Relaxed surfaces of OsRe2GeAs6 (I4/mmm)

Miller indices refer to the conventional cell with roughly a = 8.7 Å, c = 8.7 Å. A slab's termination, or an adsorbate's site, needn't be the most stable one. Unless it was free, the lattice is the bulk crystal's, which may come from another functional.

A (112) slab (36 As, 6 Ge, 6 Os and 12 Re atoms), relaxed in r2SCAN+rVV10:
60
Lattice="7.5837 0 0 0 12.3211 0 0 0 25.298" pbc="T T F"
Ge 5.913 4.251 7.021
As 4.504 12.317 7.322
As 3.695 4.451 8.032
As 3.741 7.869 8.221
As 1.582 10.452 8.312
As 1.62 1.849 8.434
As 6.884 6.215 8.435
Re 4.063 1.994 8.645
Os 1.859 6.188 8.603
Re 4.073 10.272 8.672
As 0.733 4.102 9.548
As 0.779 8.316 9.512
Re 5.742 4.009 9.657
Re 5.754 8.262 9.665
As 6.233 10.76 9.819
Os 0.764 12.316 9.841
As 3.245 12.29 9.799
As 6.211 1.53 9.883
As 4.943 6.133 10.795
Ge 3.647 3.063 10.895
As 2.43 6.161 10.883
Ge 3.63 9.252 10.904
As 1.12 1.57 11.786
As 1.112 10.753 11.788
Os 6.611 0.002 12.034
Re 1.544 4.088 12.028
As 6.591 4.104 12.012
Re 1.539 8.24 12.025
As 6.583 8.207 12.015
As 4.082 12.316 12.152
As 0.615 6.166 13.146
Re 3.153 2.073 13.27
As 5.689 2.056 13.286
Os 5.669 6.159 13.264
Re 3.158 10.241 13.273
As 5.698 10.275 13.283
As 3.577 4.591 13.512
As 3.585 7.729 13.51
As 2.267 0 14.415
Ge 1.05 3.097 14.403
Ge 1.067 9.23 14.394
As 7.338 0.027 14.503
As 6.069 4.631 15.415
As 1.452 6.192 15.499
Os 3.933 6.166 15.457
As 6.048 7.722 15.479
Re 6.539 2.151 15.641
Re 6.527 10.22 15.633
As 3.964 2.058 15.75
As 3.918 10.165 15.786
Re 0.625 8.209 16.626
Re 0.634 4.166 16.653
Os 2.838 12.294 16.695
As 3.077 4.311 16.864
As 5.397 12.267 16.863
As 3.115 8.029 16.986
As 0.956 10.613 17.077
As 1.002 1.709 17.266
As 0.193 6.164 17.976
Ge 6.368 1.91 18.277

A (112) slab (36 As, 6 Ge, 6 Os and 12 Re atoms), relaxed in r2SCAN+rVV10 with the first 20 atoms held:
60
Lattice="7.5837 0 0 0 12.3211 0 0 0 24.3852" pbc="T T F"
Ge 3.638 3.08 10.853
As 2.363 6.161 10.854
As 4.913 6.161 10.853
Ge 3.638 9.241 10.853
As 1.119 1.566 11.767
As 1.119 10.755 11.767
Os 6.6 0 12.009
As 6.574 4.116 12.045
As 6.574 8.205 12.045
As 4.045 0 12.061
Re 1.535 4.082 12.065
Re 1.535 8.239 12.065
Re 3.162 2.078 13.234
As 0.652 6.161 13.238
Re 3.162 10.243 13.234
As 5.706 2.045 13.254
Os 5.681 6.161 13.29
As 5.706 10.276 13.254
As 3.579 4.594 13.532
As 3.579 7.727 13.532
Ge 5.845 4.206 6.946
Ge 5.845 8.115 6.946
As 0.239 0 7.307
As 4.695 0 7.33
As 3.682 4.472 8.02
As 3.682 7.849 8.02
As 1.632 1.904 8.283
As 1.632 10.418 8.283
As 6.853 6.161 8.406
Re 4.122 2.018 8.626
Os 1.809 6.161 8.571
Re 4.122 10.303 8.626
As 0.718 4.105 9.591
As 0.718 8.217 9.591
As 3.232 0 9.73
Re 5.73 4.049 9.654
Re 5.73 8.272 9.654
Os 0.709 0 9.789
As 6.189 1.572 9.918
As 6.189 10.749 9.918
As 2.275 0 14.379
Ge 1.076 3.087 14.38
Ge 1.076 9.234 14.38
As 7.343 0 14.488
As 6.058 4.615 15.534
Os 3.913 6.161 15.463
As 6.058 7.706 15.534
Re 6.519 2.103 15.596
As 1.401 6.161 15.647
Re 6.519 10.219 15.596
As 3.952 2.095 15.762
As 3.952 10.226 15.762
Re 0.65 4.019 16.561
Re 0.65 8.302 16.561
Os 2.801 0 16.676
As 5.414 0 16.806
As 3.053 4.297 16.913
As 3.053 8.024 16.913
As 0.963 1.676 17.047
As 0.963 10.645 17.047

A (211) slab (36 As, 6 Ge, 6 Os and 12 Re atoms), relaxed in r2SCAN+rVV10:
60
Lattice="7.5837 0 0 0.1537 12.4144 0 0 0 25.2175" pbc="T T F"
As 1.733 3.284 7.25
As 2.974 12.296 7.467
Ge 3.846 4.463 8.114
As 3.766 7.85 8.242
As 5.886 1.857 8.328
As 5.94 10.463 8.378
As 0.622 6.207 8.486
Re 5.61 6.197 8.536
Re 3.431 1.98 8.608
Os 3.48 10.284 8.761
As 6.703 4.04 9.476
As 6.784 8.265 9.517
Re 1.703 4.024 9.653
Os 1.78 8.268 9.735
Re 6.808 12.34 9.707
Ge 1.168 1.449 9.847
As 4.33 12.345 9.789
As 1.273 10.788 9.864
As 3.751 3.028 10.823
As 2.479 6.108 10.82
As 4.998 6.129 10.843
As 3.866 9.223 10.927
As 6.289 1.446 11.707
Ge 6.371 10.754 11.732
As 0.794 4.043 11.992
Os 5.822 3.989 12.028
As 0.853 8.171 12.023
Re 5.905 8.196 11.993
Re 0.894 12.31 11.982
As 3.406 12.313 12.103
As 6.757 6.091 13.115
As 1.631 1.947 13.226
Os 4.187 2.001 13.19
Re 1.685 6.095 13.235
As 1.726 10.234 13.194
Re 4.258 10.208 13.225
As 3.72 4.545 13.511
Ge 3.792 7.65 13.486
As 6.297 9.182 14.29
As 6.258 2.962 14.394
As 5.165 12.276 14.375
As 7.684 12.296 14.397
Ge 1.257 4.541 15.37
As 5.833 6.06 15.429
As 1.306 7.617 15.354
Re 3.355 6.065 15.51
Os 0.799 10.137 15.483
Re 0.722 1.967 15.564
As 3.306 1.951 15.742
As 3.379 10.14 15.7
Os 6.683 8.121 16.456
Re 6.578 4.011 16.609
As 1.957 12.198 16.731
Re 4.553 12.207 16.681
As 4.223 7.942 16.84
As 4.123 4.133 16.889
As 6.397 10.555 16.976
Ge 6.163 1.527 17.103
As 7.188 6.109 17.75
As 0.693 2.706 17.968

A (110) slab (48 As, 8 Ge, 8 Os and 16 Re atoms), relaxed in r2SCAN+rVV10 with the first 28 atoms held:
80
Lattice="8.8452 0 0 0 12.3211 0 0 0 26.8411" pbc="T T F"
Os 2.999 0 11.854
Os 5.846 0 11.854
As 1.467 2.045 11.854
As 7.378 2.045 11.854
As 2.955 4.116 11.854
As 5.89 4.116 11.854
Os 1.423 6.161 11.854
Os 7.422 6.161 11.854
As 2.955 8.205 11.854
As 5.89 8.205 11.854
As 1.467 10.276 11.854
As 7.378 10.276 11.854
As 4.423 1.566 13.421
As 0 4.594 13.421
As 0 7.727 13.421
As 4.423 10.755 13.421
As 1.467 0 13.899
As 7.378 0 13.899
Re 0 2.078 13.933
Re 4.423 4.082 13.933
As 2.955 6.161 13.899
As 5.89 6.161 13.899
Re 4.423 8.239 13.933
Re 0 10.243 13.933
Ge 2.211 3.08 14.935
Ge 6.634 3.08 14.935
Ge 2.211 9.241 14.935
Ge 6.634 9.241 14.935
As 0 2.299 7.155
As 0 10.022 7.155
As 1.876 6.161 7.507
As 6.969 6.161 7.507
As 3.033 0 7.657
As 5.813 0 7.657
Re 0 4.659 7.929
Re 0 7.662 7.929
Re 4.423 2.033 8.144
Re 4.423 10.288 8.144
Ge 2.15 3.163 8.541
Ge 6.695 3.163 8.541
Ge 2.15 9.158 8.541
Ge 6.695 9.158 8.541
As 1.43 0 9.626
As 7.415 0 9.626
Re 0 2.216 9.746
Re 0 10.105 9.746
As 3.058 6.161 9.777
As 5.788 6.161 9.777
Re 4.423 3.922 9.856
Re 4.423 8.399 9.856
As 0 4.67 10.32
As 0 7.651 10.32
As 4.423 1.495 10.416
As 4.423 10.826 10.416
As 2.954 0 15.884
As 5.891 0 15.884
Re 4.423 2.033 15.924
Re 0 4.123 15.911
As 1.473 6.161 15.924
As 7.373 6.161 15.924
Re 0 8.199 15.911
Re 4.423 10.289 15.924
As 0 1.638 16.463
As 4.423 4.556 16.462
As 4.423 7.765 16.462
As 0 10.683 16.463
Os 1.377 0 17.692
Os 7.468 0 17.692
Os 3.029 6.161 17.776
Os 5.816 6.161 17.776
As 3.025 1.834 18.103
As 5.82 1.834 18.103
As 1.375 4.264 18.114
As 7.47 4.264 18.114
As 1.375 8.057 18.114
As 7.47 8.057 18.114
As 3.025 10.487 18.103
As 5.82 10.487 18.103
As 4.423 5.009 19.626
As 4.423 7.312 19.626

A (101) slab (24 As, 4 Ge, 4 Os and 8 Re atoms), relaxed in r2SCAN+rVV10 with the first 18 atoms held:
40
Lattice="7.5837 0 0 2.5791 7.1316 0 0 0 26.426" pbc="T T F"
As 4.149 1.145 11.407
Re 6.693 1.106 11.407
As 2.488 3.512 11.407
As 7.521 3.512 11.408
Re 3.316 5.918 11.407
As 5.86 5.879 11.408
As 1.153 0.809 12.933
Ge 8.796 6.173 12.959
Os 3.255 2.284 13.512
As 5.81 2.311 13.467
As 4.149 4.678 13.467
Re 6.693 4.697 13.501
As 8.737 3.515 14.511
As 6.277 7.021 14.511
Os 1.595 1.12 15.51
Re 8.321 5.839 15.52
As 6.625 1.093 15.554
As 3.281 5.858 15.554
As 6.797 1.105 7.178
As 3.351 6.016 7.178
Re 1.621 1.138 7.528
Os 8.565 6.01 7.657
As 3.763 0.005 8.187
As 1.284 3.537 8.187
Re 3.254 2.283 9.347
As 5.845 2.405 9.263
As 4.249 4.679 9.263
Os 6.81 4.779 9.422
Ge 1.174 0.824 9.905
As 8.86 6.217 9.969
As 3.663 2.571 16.124
Ge 6.218 4.363 16.09
Re 5.742 2.263 17.498
Re 4.081 4.63 17.498
As 8.243 2.121 17.746
As 9.178 4.782 17.736
As 4.798 7.03 17.746
As 7.618 7.004 17.736
Ge 3.766 2.643 19.131
As 5.945 4.172 19.094

A (112) slab with H added as an adsorbate (24 As, 4 Ge, 1 H, 4 Os and 8 Re atoms), relaxed in RPBE with the first 22 atoms held:
41
Lattice="7.6946 0 0 0 12.4997 0 0 0 21.8114" pbc="T T F"
Ge 5.973 8.203 5.755
As 4.613 12.482 6.025
As 3.735 7.958 6.788
As 3.798 4.529 6.962
As 6.961 6.206 7.205
As 1.641 1.919 7.266
As 1.651 10.567 7.294
Re 4.12 2.069 7.374
Os 1.857 6.231 7.429
Re 4.135 10.451 7.368
As 0.731 4.134 8.38
Re 5.807 4.12 8.448
As 0.721 8.304 8.405
Re 5.821 8.421 8.446
As 3.285 0.005 8.491
Os 0.784 0.001 8.604
As 6.282 1.584 8.609
As 6.293 10.946 8.638
As 4.941 6.273 9.537
Ge 3.661 3.141 9.65
Ge 3.713 9.358 9.661
As 2.434 6.226 9.774
Os 6.581 -0.001 10.696
As 1.062 1.55 10.7
As 1.101 10.913 10.697
Re 1.554 4.1 10.848
As 4.064 12.497 10.832
As 6.668 4.212 10.907
As 6.671 8.332 10.925
Re 1.575 8.382 10.851
As 5.659 1.95 11.945
Os 5.521 6.263 11.873
Re 3.273 10.418 11.938
Re 3.2 2.005 12.036
As 5.735 10.57 11.996
As 0.432 6.279 12.089
As 3.578 7.956 12.339
As 3.599 4.572 12.462
As 2.802 12.369 13.392
H 2.269 2.276 13.539
Ge 1.49 3.944 13.584

A (112) slab with H added as an adsorbate (24 As, 4 Ge, 1 H, 4 Os and 8 Re atoms), relaxed in RPBE with the first 22 atoms held:
41
Lattice="7.6946 0 0 0 12.4997 0 0 0 21.8114" pbc="T T F"
Ge 5.973 8.203 5.755
As 4.613 12.482 6.025
As 3.735 7.958 6.788
As 3.798 4.529 6.962
As 6.961 6.206 7.205
As 1.641 1.919 7.266
As 1.651 10.567 7.294
Re 4.12 2.069 7.374
Os 1.857 6.231 7.429
Re 4.135 10.451 7.368
As 0.731 4.134 8.38
Re 5.807 4.12 8.448
As 0.721 8.304 8.405
Re 5.821 8.421 8.446
As 3.285 0.005 8.491
Os 0.784 0.001 8.604
As 6.282 1.584 8.609
As 6.293 10.946 8.638
As 4.941 6.273 9.537
Ge 3.661 3.141 9.65
Ge 3.713 9.358 9.661
As 2.434 6.226 9.774
Os 6.594 0.008 10.709
As 1.081 1.563 10.671
As 1.091 10.915 10.72
As 4.093 12.498 10.821
Re 1.546 4.087 10.853
As 6.67 4.229 10.877
Re 1.58 8.373 10.875
As 6.658 8.392 10.969
Re 3.24 2.059 11.943
Re 3.264 10.428 11.931
As 5.724 1.958 11.995
Os 5.559 6.293 11.982
As 5.74 10.605 12.081
As 0.454 6.332 12.187
As 3.614 7.969 12.368
As 3.602 4.562 12.502
As 2.764 0.02 13.271
H 5.926 5.508 13.386
Ge 1.403 4.351 13.588

A (112) slab (24 As, 4 Ge, 4 Os and 8 Re atoms), relaxed in RPBE with the first 22 atoms held:
40
Lattice="7.6946 0 0 0 12.4997 0 0 0 21.8114" pbc="T T F"
Ge 5.973 8.203 5.755
As 4.613 12.482 6.025
As 3.735 7.958 6.788
As 3.798 4.529 6.962
As 6.961 6.206 7.205
As 1.641 1.919 7.266
As 1.651 10.567 7.294
Re 4.12 2.069 7.374
Os 1.857 6.231 7.429
Re 4.135 10.451 7.368
As 0.731 4.134 8.38
Re 5.807 4.12 8.448
As 0.721 8.304 8.405
Re 5.821 8.421 8.446
As 3.285 0.005 8.491
Os 0.784 0.001 8.604
As 6.282 1.584 8.609
As 6.293 10.946 8.638
As 4.941 6.273 9.537
Ge 3.661 3.141 9.65
Ge 3.713 9.358 9.661
As 2.434 6.226 9.774
Os 6.591 0 10.708
As 1.083 1.555 10.673
As 1.092 10.916 10.703
As 4.09 12.497 10.821
Re 1.555 4.08 10.867
As 6.654 4.195 10.907
Re 1.567 8.38 10.864
As 6.644 8.362 10.931
Re 3.241 2.05 11.943
Os 5.515 6.268 11.884
Re 3.254 10.432 11.937
As 5.727 1.933 12.019
As 5.733 10.581 12.039
As 0.413 6.293 12.108
As 3.576 7.971 12.349
As 3.644 4.54 12.524
As 2.764 0.019 13.287
Ge 1.403 4.294 13.554
